Relaxed structures from a DFT study of an O vacancy in a stack of amorphous HfO2 between Ru(0001) electrodes

They can include metastable forms and reference structures, such as a clean host or a free molecule. Learned potentials proposed many of the starting structures, and made any amorphous part.

A periodic cell (Hf43O85Ru75), relaxed in r2SCAN:
203
Lattice="9.7515 0 0 0.3751 9.7442 0 0.8912 0.2495 27.3937" pbc="T T T"
Ru 9.482 0.371 0.014
Ru 7.596 2.326 0.014
Ru 5.808 4.221 0.017
Ru 1.167 5.511 0.007
Ru 9.077 7.428 0.033
Ru 0.432 2.885 0.074
Ru 8.348 4.871 0.056
Ru 3.848 0.531 1.996
Ru 6.46 1.195 2.02
Ru 4.586 3.131 2.016
Ru 2.731 5.113 2.01
Ru 5.345 5.757 2.038
Ru 0.849 7.031 2.043
Ru 3.478 7.696 1.982
Ru 6.104 8.347 2.015
Ru 8.723 8.99 2.049
Ru 1.613 9.631 2.023
Ru 9.1 1.819 2.111
Ru 1.976 2.475 2.102
Ru 7.243 3.773 2.134
Ru 9.866 4.442 2.131
Ru 7.968 6.388 2.066
Ru 9.475 0.306 4.214
Ru 2.366 0.956 4.191
Ru 4.981 1.613 4.17
Ru 7.604 2.237 4.2
Ru 0.479 2.91 4.208
Ru 3.1 3.602 4.168
Ru 5.714 4.244 4.166
Ru 8.362 4.88 4.209
Ru 1.25 5.542 4.207
Ru 3.852 6.186 4.184
Ru 6.474 6.833 4.2
Ru 9.11 7.484 4.213
Ru 1.987 8.121 4.198
Ru 4.607 8.769 4.182
Ru 7.222 9.416 4.191
Ru 3.845 0.514 6.341
Ru 1.985 2.479 6.304
Ru 4.602 3.139 6.27
Ru 7.201 3.765 6.292
Ru 9.851 4.429 6.331
Ru 2.731 5.093 6.33
Ru 7.985 6.358 6.341
Ru 3.48 7.684 6.341
Ru 6.475 1.179 6.353
Ru 9.102 1.82 6.359
Ru 5.352 5.736 6.354
Ru 0.849 7.042 6.373
Ru 6.079 8.337 6.361
Ru 8.704 8.98 6.385
Ru 1.59 9.631 6.352
Ru 3.159 3.574 8.302
Ru 2.35 0.987 8.448
Ru 4.982 1.701 8.365
Ru 7.548 2.294 8.38
Ru 0.563 2.894 8.367
Ru 5.711 4.201 8.363
Ru 8.344 4.789 8.353
Ru 6.526 6.83 8.427
Ru 9.086 7.413 8.404
Ru 1.985 8.143 8.389
Ru 4.55 8.766 8.44
Ru 7.132 9.477 8.44
Ru 9.445 0.248 8.492
Ru 1.224 5.507 8.459
Ru 3.848 6.147 8.506
O 1.624 2.096 10.156
O 8.746 3.495 10.27
O 7.628 7.078 10.34
O 6.462 0.258 10.531
O 1.25 5.281 10.623
O 9.201 0.175 10.799
O 3.7 5.895 10.779
Hf 2.119 7.269 10.943
Hf 8.895 5.492 10.981
Hf 2.759 3.758 11.126
Hf 5.667 6.275 11.099
Hf 4.487 0.202 11.194
Hf 9.672 2.052 11.279
Hf 8.112 8.73 11.54
O 4.082 2.15 11.594
O 6.986 4.893 11.637
O 9.906 7.346 11.668
O 2.996 9.012 11.701
O 5.817 8.145 11.863
O 1.214 3.221 12.308
O 3.508 4.229 12.931
O 9.183 4.912 12.97
O 5.338 6.05 13.191
O 2.251 6.986 13.15
O 7.972 7.093 13.17
O 4.471 0.292 13.34
O 9.151 1.771 13.329
O 7.601 9.516 13.386
Hf 4.36 2.445 13.74
O 6.225 3.081 13.725
Hf 7.207 4.778 13.727
Hf 10.027 6.655 13.765
Hf 2.835 9.279 13.787
O 2.241 1.547 13.909
Hf 6.19 7.943 13.936
Hf 0.815 2.958 14.336
Hf 3.57 5.83 14.323
O 10.43 8.755 14.395
O 1.475 5.001 14.606
O 4.245 7.924 14.652
Hf 8.399 0.576 14.817
O 6.743 6.163 15.189
O 8.628 3.889 15.266
O 4.21 4.185 15.301
O 4.354 1.561 15.705
O 9.558 6.605 15.819
O 6.452 8.669 15.882
O 2.663 9.458 15.895
O 9.873 1.544 15.962
O 7.29 1.521 16.207
O 2.572 6.746 16.196
O 1.916 3.113 16.269
O 8.865 8.924 16.498
Hf 4.641 9.418 16.488
Hf 1.124 8.322 16.562
Hf 1.312 5.103 16.701
Hf 7.627 7.058 16.731
Hf 4.006 3.12 16.97
Hf 7.956 3.347 17.055
O 5.266 6.516 17.642
O 5.923 3.531 17.672
Hf 0.977 1.903 17.784
O 7.802 5.331 17.794
Hf 7.435 0.263 17.936
O 3.078 4.761 17.862
O 5.466 0.64 17.997
O 9.919 3.906 17.969
O 1.012 6.644 18.123
O 3.833 8.765 18.19
O 1.084 9.587 18.222
O 2.984 1.796 18.3
Hf 3.3 6.789 18.395
O 8.538 1.909 18.471
O 7.444 8.081 18.498
Hf 5.979 5.189 18.901
Hf 4.286 0.71 19.66
Hf 9.619 5.429 19.874
O 4.308 6.038 20.046
O 8.612 9.706 20.039
O 2.399 7.511 20.105
O 7.312 6.071 20.175
O 8.394 3.845 20.342
Hf 1.013 8.971 20.256
O 1.599 4.735 20.359
O 5.486 8.685 20.399
O 9.48 7.402 20.479
O 10.373 1.464 20.577
O 5.549 4.023 20.584
Hf 7.42 8.054 20.632
O 6.129 1.369 20.652
Hf 8.312 1.906 20.843
O 3.166 9.667 20.856
O 3.626 2.347 20.951
Hf 3.334 4.466 21.275
Hf 4 7.709 21.411
Hf 6.955 4.905 21.882
Hf 2.037 1.401 22.146
O 5.994 6.812 22.16
Hf 5.333 2.27 22.294
O 8.956 5.534 22.252
O 1.238 9.042 22.351
O 7.311 2.928 22.471
O 3.095 6.099 22.469
O 7.609 8.767 22.614
O 2.139 3.379 22.722
O 8.864 1.176 22.797
O 4.921 4.167 22.903
O 3.991 1.016 23.093
O 4.18 8.168 23.414
Hf 9.375 9.044 23.541
O 7.047 5.263 24.02
Hf 6.413 7.548 24.024
O 1.766 1.294 24.234
Hf 9.117 5.513 24.2
O 9.444 3.484 24.361
Hf 3.092 6.547 24.438
Hf 8.003 2.102 24.466
O 5.996 2.3 24.494
O 1.332 5.547 24.584
O 8.495 7.422 24.56
Hf 1.713 3.297 24.749
Hf 3.811 9.764 24.787
Hf 5.481 4.248 24.974
O 5.011 6.353 25.106
O 8.486 0.299 25.205
O 3.48 4.266 25.17
O 2.42 8.3 25.219
O 5.751 9.079 25.187
Ru 5.866 1.908 27.31
Ru 3.877 3.836 27.319
Ru 4.782 6.414 27.311
Ru 2.808 8.357 27.332
Ru 5.539 9.04 27.289
Ru 8.181 9.717 27.322
Ru 3.248 1.261 27.355
Ru 7.419 7.023 27.39

A periodic cell (Hf43O85Ru75), relaxed in r2SCAN:
203
Lattice="9.7515 0 0 0.3751 9.7442 0 0.8912 0.2495 27.3937" pbc="T T T"
Ru 7.359 2.257 0.028
Ru 0.208 2.801 0.03
Ru 8.085 4.767 0.02
Ru 5.562 4.132 0.061
Ru 2.491 5.026 1.946
Ru 0.616 6.95 1.934
Ru 3.222 7.61 1.936
Ru 3.607 0.444 1.985
Ru 6.23 1.102 2.035
Ru 4.347 3.041 2.027
Ru 7.74 6.307 2.027
Ru 5.867 8.251 2.003
Ru 8.5 8.883 1.979
Ru 1.365 9.541 1.966
Ru 8.869 1.734 2.073
Ru 1.736 2.401 2.054
Ru 7.014 3.685 2.12
Ru 9.631 4.367 2.059
Ru 5.101 5.685 2.052
Ru 2.122 0.87 4.144
Ru 2.859 3.523 4.149
Ru 1.018 5.464 4.15
Ru 1.746 8.029 4.147
Ru 9.24 0.217 4.164
Ru 4.749 1.528 4.156
Ru 7.376 2.152 4.181
Ru 9.991 2.84 4.156
Ru 5.482 4.15 4.155
Ru 8.14 4.799 4.178
Ru 3.599 6.096 4.161
Ru 6.255 6.745 4.174
Ru 8.887 7.398 4.162
Ru 4.366 8.68 4.159
Ru 7.006 9.325 4.165
Ru 1.734 2.387 6.247
Ru 3.607 0.434 6.307
Ru 6.242 1.092 6.328
Ru 8.877 1.737 6.328
Ru 4.365 3.066 6.271
Ru 6.983 3.684 6.287
Ru 9.634 4.356 6.306
Ru 2.509 5.002 6.336
Ru 5.134 5.655 6.327
Ru 7.766 6.279 6.31
Ru 0.622 6.955 6.334
Ru 3.245 7.597 6.316
Ru 5.858 8.26 6.308
Ru 1.366 9.536 6.309
Ru 8.5 8.895 6.357
Ru 4.759 1.58 8.332
Ru 7.306 2.188 8.344
Ru 10.045 2.841 8.323
Ru 2.891 3.44 8.327
Ru 5.511 4.132 8.345
Ru 8.129 4.723 8.347
Ru 6.263 6.712 8.341
Ru 2.14 0.87 8.374
Ru 1.045 5.471 8.439
Ru 8.821 7.351 8.401
Ru 1.771 8.06 8.362
Ru 4.366 8.699 8.425
Ru 6.952 9.393 8.416
Ru 9.269 0.197 8.46
Ru 3.681 6.067 8.464
O 1.753 2.341 9.973
O 8.847 3.504 10.332
O 7.792 7.108 10.364
O 6.556 0.262 10.507
O 1.333 5.314 10.604
O 9.279 0.243 10.77
O 3.787 5.918 10.798
Hf 2.227 7.329 10.929
Hf 9.016 5.511 10.983
Hf 2.912 3.866 11.145
Hf 5.788 6.317 11.084
Hf 4.606 0.244 11.179
Hf 9.849 2.093 11.257
Hf 8.237 8.764 11.532
O 4.178 2.201 11.566
O 7.1 4.945 11.65
O 10.044 7.403 11.692
O 3.096 9.075 11.693
O 5.941 8.176 11.87
O 1.389 3.238 12.302
O 3.659 4.276 12.951
O 9.325 4.943 12.971
O 5.481 6.095 13.208
O 2.39 7.039 13.157
O 8.111 7.12 13.191
O 4.602 0.352 13.321
O 9.305 1.807 13.315
O 7.742 9.548 13.397
Hf 4.499 2.485 13.733
O 6.364 3.118 13.723
Hf 7.345 4.82 13.736
Hf 10.161 6.697 13.767
Hf 2.974 9.32 13.793
O 2.384 1.588 13.925
Hf 6.343 7.972 13.949
Hf 0.958 2.999 14.333
Hf 3.72 5.893 14.326
O 0.823 8.804 14.41
O 1.621 5.042 14.596
O 4.392 7.985 14.65
Hf 8.545 0.62 14.819
O 6.896 6.19 15.219
O 8.769 3.925 15.273
O 4.373 4.26 15.315
O 4.522 1.633 15.704
O 9.705 6.643 15.824
O 6.585 8.696 15.903
O 2.813 9.503 15.913
O 10.022 1.594 15.967
O 7.452 1.557 16.23
O 2.739 6.789 16.195
O 2.082 3.156 16.261
O 9.001 8.959 16.503
Hf 4.801 9.499 16.492
Hf 1.263 8.362 16.564
Hf 1.478 5.148 16.68
Hf 7.75 7.101 16.779
Hf 4.183 3.197 16.975
Hf 8.109 3.375 17.065
O 6.096 3.602 17.706
O 5.483 6.539 17.685
Hf 1.154 1.948 17.776
O 3.23 4.813 17.86
O 8.02 5.379 17.882
Hf 7.623 0.288 17.983
O 5.662 0.699 18.015
O 10.091 3.943 17.954
O 1.158 6.69 18.1
O 4.046 8.803 18.19
O 1.214 9.639 18.221
O 3.166 1.836 18.287
Hf 3.501 6.834 18.375
O 8.683 1.968 18.512
O 7.649 8.118 18.562
Hf 6.185 5.23 18.993
Hf 4.505 0.799 19.679
Hf 9.754 5.501 19.722
O 4.471 6.09 20.065
O 2.583 7.594 20.056
O 8.769 9.756 20.124
O 1.73 4.833 20.319
O 7.519 6.15 20.257
Hf 1.164 9.019 20.262
O 8.638 3.941 20.416
O 9.67 7.43 20.477
O 5.719 8.789 20.458
O 0.767 1.537 20.576
O 5.794 4.09 20.647
O 6.31 1.464 20.713
Hf 7.646 8.108 20.791
O 3.373 9.751 20.823
Hf 8.463 1.989 20.885
O 3.795 2.468 20.928
Hf 3.403 4.568 21.299
Hf 4.164 7.793 21.377
Hf 7.177 5.049 21.993
Hf 2.21 1.497 22.074
O 6.08 6.919 22.147
Hf 5.486 2.433 22.312
O 1.452 9.136 22.301
O 7.491 3.066 22.511
O 9.063 5.688 22.512
O 3.13 6.231 22.462
O 2.255 3.467 22.711
O 8.852 1.11 22.813
O 5.065 4.327 22.922
O 7.963 8.497 22.943
O 4.113 1.165 23.12
O 4.333 8.268 23.41
Hf 9.827 9.102 23.777
Hf 6.324 7.642 24.043
O 1.771 1.308 24.106
O 7.127 5.584 24.158
Hf 8.143 2.16 24.431
O 6.134 2.399 24.446
O 9.538 3.55 24.354
Hf 3.034 6.715 24.408
Hf 9.226 5.617 24.465
Hf 1.803 3.267 24.76
O 1.54 5.439 24.838
Hf 3.834 9.879 24.758
Hf 5.569 4.325 24.991
O 9.436 7.522 25.012
O 2.281 8.484 24.979
O 4.875 6.352 25.069
O 3.661 3.877 25.202
O 5.768 9.204 25.219
O 8.876 0.498 25.354
Ru 2.593 8.314 27.226
Ru 10.093 0.537 27.321
Ru 3.019 1.178 27.327
Ru 5.643 1.823 27.331
Ru 3.723 3.724 27.312
Ru 1.829 5.65 27.26
Ru 4.544 6.358 27.271
Ru 9.699 7.586 27.266
Ru 5.316 8.965 27.283
Ru 7.912 9.594 27.345
Ru 7.146 6.935 27.379

A periodic cell (Hf43O85Ru75), relaxed in r2SCAN:
203
Lattice="9.7515 0 0 0.3751 9.7442 0 0.8912 0.2495 27.3937" pbc="T T T"
Ru 7.508 2.325 0.045
Ru 0.35 2.867 0.05
Ru 5.71 4.207 0.05
Ru 8.246 4.876 0.032
Ru 6.429 6.762 0.002
Ru 8.968 7.406 0.015
Ru 3.753 0.522 1.983
Ru 6.367 1.176 2.041
Ru 4.492 3.114 2.018
Ru 2.639 5.101 1.969
Ru 0.766 7.02 2.016
Ru 3.373 7.682 1.951
Ru 6.004 8.324 2.027
Ru 8.638 8.971 2.041
Ru 1.519 9.619 1.991
Ru 9.021 1.809 2.108
Ru 1.885 2.47 2.072
Ru 7.158 3.757 2.114
Ru 9.777 4.433 2.093
Ru 5.249 5.748 2.063
Ru 7.874 6.377 2.056
Ru 9.393 0.293 4.202
Ru 2.276 0.944 4.172
Ru 4.893 1.6 4.166
Ru 7.521 2.228 4.197
Ru 0.395 2.906 4.189
Ru 3.009 3.592 4.156
Ru 5.631 4.227 4.16
Ru 8.283 4.862 4.199
Ru 1.166 5.529 4.183
Ru 3.757 6.172 4.173
Ru 6.39 6.817 4.199
Ru 9.028 7.467 4.198
Ru 1.898 8.108 4.178
Ru 4.516 8.756 4.18
Ru 7.137 9.399 4.19
Ru 3.759 0.5 6.329
Ru 6.391 1.164 6.345
Ru 9.025 1.806 6.349
Ru 1.898 2.463 6.285
Ru 4.518 3.129 6.264
Ru 7.122 3.755 6.291
Ru 9.772 4.421 6.323
Ru 2.648 5.079 6.322
Ru 5.274 5.723 6.349
Ru 7.907 6.343 6.332
Ru 3.395 7.671 6.329
Ru 1.509 9.614 6.338
Ru 0.77 7.027 6.359
Ru 5.996 8.322 6.353
Ru 8.628 8.964 6.374
Ru 3.075 3.553 8.289
Ru 2.272 0.966 8.429
Ru 4.902 1.682 8.351
Ru 7.464 2.273 8.364
Ru 0.479 2.89 8.355
Ru 5.636 4.186 8.356
Ru 8.275 4.766 8.358
Ru 1.16 5.505 8.45
Ru 6.45 6.81 8.415
Ru 9 7.403 8.399
Ru 1.91 8.131 8.378
Ru 4.476 8.759 8.436
Ru 7.062 9.464 8.431
Ru 9.376 0.243 8.482
Ru 3.787 6.132 8.494
O 1.623 2.135 10.122
O 8.765 3.52 10.265
O 7.655 7.088 10.315
O 6.474 0.257 10.523
O 1.257 5.289 10.609
O 9.204 0.201 10.782
O 3.713 5.888 10.778
Hf 2.14 7.278 10.939
Hf 8.917 5.511 10.993
Hf 2.781 3.776 11.13
Hf 5.683 6.277 11.105
Hf 4.511 0.211 11.198
Hf 9.686 2.073 11.278
Hf 8.135 8.736 11.531
O 4.097 2.165 11.569
O 7.01 4.903 11.636
O 9.938 7.365 11.665
O 3.021 9.018 11.693
O 5.848 8.146 11.864
O 1.242 3.224 12.303
O 3.53 4.234 12.935
O 9.219 4.914 12.971
O 2.279 6.983 13.14
O 8.007 7.082 13.136
O 5.37 6.05 13.195
O 4.5 0.318 13.323
O 9.183 1.78 13.328
O 7.645 9.509 13.387
Hf 4.392 2.457 13.733
O 6.26 3.079 13.704
Hf 7.242 4.776 13.73
Hf 10.063 6.664 13.774
Hf 2.859 9.294 13.784
O 2.273 1.559 13.901
Hf 6.242 7.932 13.94
Hf 0.848 2.97 14.341
Hf 3.602 5.845 14.328
O 10.474 8.758 14.387
O 1.508 5.008 14.614
O 4.288 7.946 14.633
Hf 8.442 0.58 14.82
O 6.803 6.178 15.182
O 8.656 3.894 15.266
O 4.272 4.206 15.296
O 4.399 1.582 15.695
O 9.611 6.615 15.834
O 6.502 8.67 15.874
O 2.703 9.477 15.883
O 9.921 1.563 15.956
O 7.344 1.526 16.213
O 2.637 6.747 16.175
O 1.977 3.125 16.264
O 8.924 8.935 16.499
Hf 4.69 9.434 16.464
Hf 1.185 8.324 16.579
Hf 1.368 5.117 16.715
Hf 7.668 7.069 16.754
Hf 4.073 3.144 16.967
Hf 8.02 3.348 17.069
O 5.985 3.538 17.688
O 5.353 6.522 17.654
Hf 1.046 1.911 17.776
O 7.867 5.333 17.794
Hf 7.501 0.261 17.945
O 3.137 4.777 17.856
O 5.53 0.629 17.968
O 9.986 3.904 17.971
O 1.112 6.686 18.124
O 3.868 8.764 18.145
O 1.144 9.598 18.23
O 3.059 1.817 18.306
Hf 3.38 6.798 18.4
O 8.611 1.9 18.478
O 7.531 8.09 18.517
Hf 6.072 5.201 18.922
Hf 4.385 0.73 19.643
Hf 9.687 5.421 19.966
O 4.377 6.032 20.059
O 2.489 7.527 20.122
O 8.689 9.708 20.065
O 7.392 6.09 20.208
O 8.444 3.822 20.313
O 5.538 8.644 20.317
Hf 1.064 8.95 20.255
O 1.699 4.733 20.381
O 9.54 7.411 20.523
O 6.19 1.378 20.621
O 10.457 1.483 20.564
O 5.641 4.03 20.594
Hf 7.467 8.108 20.717
Hf 8.418 1.881 20.853
O 3.316 9.695 20.862
O 3.727 2.363 20.978
Hf 3.441 4.47 21.287
Hf 4.09 7.724 21.419
Hf 7.039 4.91 21.887
Hf 2.12 1.415 22.098
O 9.106 5.449 22.176
O 6.075 6.792 22.178
Hf 5.446 2.243 22.318
O 1.442 9.082 22.29
O 7.443 2.886 22.452
O 3.192 6.094 22.509
O 7.249 9.008 22.585
O 2.222 3.378 22.748
O 9.019 1.065 22.894
O 5.075 4.166 22.9
O 4.024 1.126 23.2
O 4.264 8.207 23.437
Hf 6.588 7.764 23.942
O 7.234 5.355 24.027
Hf 10.242 9.241 24.029
Hf 9.268 5.643 24.115
O 1.684 1.21 24.191
O 8.929 7.66 24.197
Hf 8.139 2.131 24.387
O 9.523 3.561 24.373
O 6.134 2.35 24.491
Hf 3.197 6.574 24.455
O 1.463 5.513 24.702
Hf 1.802 3.312 24.759
Hf 3.881 9.781 24.794
Hf 5.614 4.325 24.964
O 2.239 8.373 24.979
O 3.612 4.199 25.142
O 5.101 6.382 25.08
O 5.803 9.159 25.216
O 8.798 0.526 25.464
Ru 3.159 1.255 27.323
Ru 5.776 1.902 27.31
Ru 3.83 3.827 27.289
Ru 1.966 5.755 27.331
Ru 4.696 6.423 27.275
Ru 2.713 8.357 27.267
Ru 5.458 9.031 27.294
Ru 10.243 0.592 27.378
Ru 8.074 9.672 27.367
